Relaxed structures from a DFT study of the reaction Ir(MeCp)(chd)* → Ir(cyclo[C(CH2)CHCHCHCH])(chd)* + H* on Ir(111) precovered with 5.6 NH per nm²

They can include metastable forms and reference structures, such as a clean host or a free molecule. Learned potentials proposed many of the starting structures, and made any amorphous part.

A slab (H9Ir150N9), relaxed in rev-vdW-DF2 with the first 100 atoms held:
168
Lattice="13.643 0 0 -6.8215 11.8152 0 0 0 32.5" pbc="T T F"
Ir 1.364 0.788 6
Ir 4.093 0.788 6
Ir 6.821 0.788 6
Ir 9.55 0.788 6
Ir 12.279 0.788 6
Ir 0 3.151 6
Ir 2.729 3.151 6
Ir 5.457 3.151 6
Ir 8.186 3.151 6
Ir 10.914 3.151 6
Ir -1.364 5.514 6
Ir 1.364 5.514 6
Ir 4.093 5.514 6
Ir 6.822 5.514 6
Ir 9.55 5.514 6
Ir -2.729 7.877 6
Ir 0 7.877 6
Ir 2.729 7.877 6
Ir 5.457 7.877 6
Ir 8.186 7.877 6
Ir -4.093 10.24 6
Ir -1.364 10.24 6
Ir 1.364 10.24 6
Ir 4.093 10.24 6
Ir 6.822 10.24 6
Ir 0 0 8.228
Ir 2.729 0 8.228
Ir 5.457 0 8.228
Ir 8.186 0 8.228
Ir 10.914 0 8.228
Ir -1.364 2.363 8.228
Ir 1.364 2.363 8.228
Ir 4.093 2.363 8.228
Ir 6.822 2.363 8.228
Ir 9.55 2.363 8.228
Ir -2.729 4.726 8.228
Ir 0 4.726 8.228
Ir 2.729 4.726 8.228
Ir 5.457 4.726 8.228
Ir 8.186 4.726 8.228
Ir -4.093 7.089 8.228
Ir -1.364 7.089 8.228
Ir 1.364 7.089 8.228
Ir 4.093 7.089 8.228
Ir 6.821 7.089 8.228
Ir -5.457 9.452 8.228
Ir -2.729 9.452 8.228
Ir 0 9.452 8.228
Ir 2.729 9.452 8.228
Ir 5.457 9.452 8.228
Ir 0 1.575 10.456
Ir 2.729 1.575 10.456
Ir 5.457 1.575 10.456
Ir 8.186 1.575 10.456
Ir 10.914 1.575 10.456
Ir -1.364 3.938 10.456
Ir 1.364 3.938 10.456
Ir 4.093 3.938 10.456
Ir 6.822 3.938 10.456
Ir 9.55 3.938 10.456
Ir -2.729 6.301 10.456
Ir 0 6.301 10.456
Ir 2.729 6.301 10.456
Ir 5.457 6.301 10.456
Ir 8.186 6.301 10.456
Ir -4.093 8.665 10.456
Ir -1.364 8.665 10.456
Ir 1.364 8.665 10.456
Ir 4.093 8.665 10.456
Ir 6.821 8.665 10.456
Ir -5.457 11.027 10.456
Ir -2.729 11.027 10.456
Ir 0 11.027 10.456
Ir 2.729 11.027 10.456
Ir 5.457 11.027 10.456
Ir 1.364 0.788 12.684
Ir 4.093 0.788 12.684
Ir 6.821 0.788 12.684
Ir 9.55 0.788 12.684
Ir 12.279 0.788 12.684
Ir 0 3.151 12.684
Ir 2.729 3.151 12.684
Ir 5.457 3.151 12.684
Ir 8.186 3.151 12.684
Ir 10.914 3.151 12.684
Ir -1.364 5.514 12.684
Ir 1.364 5.514 12.684
Ir 4.093 5.514 12.684
Ir 6.822 5.514 12.684
Ir 9.55 5.514 12.684
Ir -2.729 7.877 12.684
Ir 0 7.877 12.684
Ir 2.729 7.877 12.684
Ir 5.457 7.877 12.684
Ir 8.186 7.877 12.684
Ir -4.093 10.24 12.684
Ir -1.364 10.24 12.684
Ir 1.364 10.24 12.684
Ir 4.093 10.24 12.684
Ir 6.822 10.24 12.684
Ir 2.726 9.451 14.848
Ir 0.003 0.006 14.893
Ir 2.725 0.005 14.928
Ir 5.453 0.006 14.875
Ir -1.353 2.371 14.906
Ir 1.366 2.363 14.85
Ir 4.091 2.367 14.949
Ir 6.814 2.359 14.894
Ir 9.553 2.363 14.884
Ir -2.728 4.739 14.9
Ir 0.01 4.727 14.903
Ir 2.731 4.718 14.913
Ir 5.455 4.734 14.893
Ir 8.174 4.729 14.917
Ir -1.357 7.09 14.88
Ir 1.371 7.093 14.924
Ir 4.095 7.09 14.923
Ir 6.817 7.096 14.896
Ir 9.545 7.074 14.925
Ir -5.453 9.444 14.916
Ir -0.002 9.443 14.929
Ir 5.466 9.448 14.926
Ir -2.728 9.458 14.889
Ir 1.362 11.798 14.915
Ir 4.098 11.802 14.909
Ir 2.667 1.557 17.128
Ir 8.266 1.562 17.072
Ir 10.93 1.567 17.064
Ir -1.421 3.911 17.134
Ir 1.36 3.911 17.133
Ir 9.509 3.914 17.076
Ir 2.681 6.283 17.125
Ir 8.167 6.253 17.117
Ir 1.311 8.635 17.145
Ir -4.048 8.672 17.116
Ir 4.042 8.695 17.109
Ir -2.763 11.043 17.131
Ir -0.008 11.021 17.117
Ir 5.462 11.067 17.146
Ir 5.468 1.543 17.215
Ir -0.052 1.605 17.156
Ir 6.893 3.884 17.165
Ir 0.058 6.278 17.17
Ir 5.446 6.352 17.228
Ir -1.343 8.654 17.156
Ir 6.812 8.661 17.232
Ir -5.419 10.993 17.156
Ir 2.723 11.08 17.162
Ir 4.09 3.927 17.279
Ir -2.784 6.262 17.291
N 1.328 2.354 18.419
N 5.545 3.133 18.445
N -1.3 5.447 18.416
N 4.011 5.583 18.448
N -2.731 7.944 18.441
N 2.684 9.467 18.382
N 6.82 10.306 18.43
N -1.371 11.723 18.425
N 6.905 7.046 18.464
H 1.318 2.357 19.443
H -1.288 5.426 19.439
H 2.667 9.484 19.405
H -1.366 11.707 19.45
H 5.555 3.119 19.47
H 4.005 5.602 19.473
H 6.915 7.041 19.489
H -2.743 7.966 19.465
H 6.823 10.323 19.454
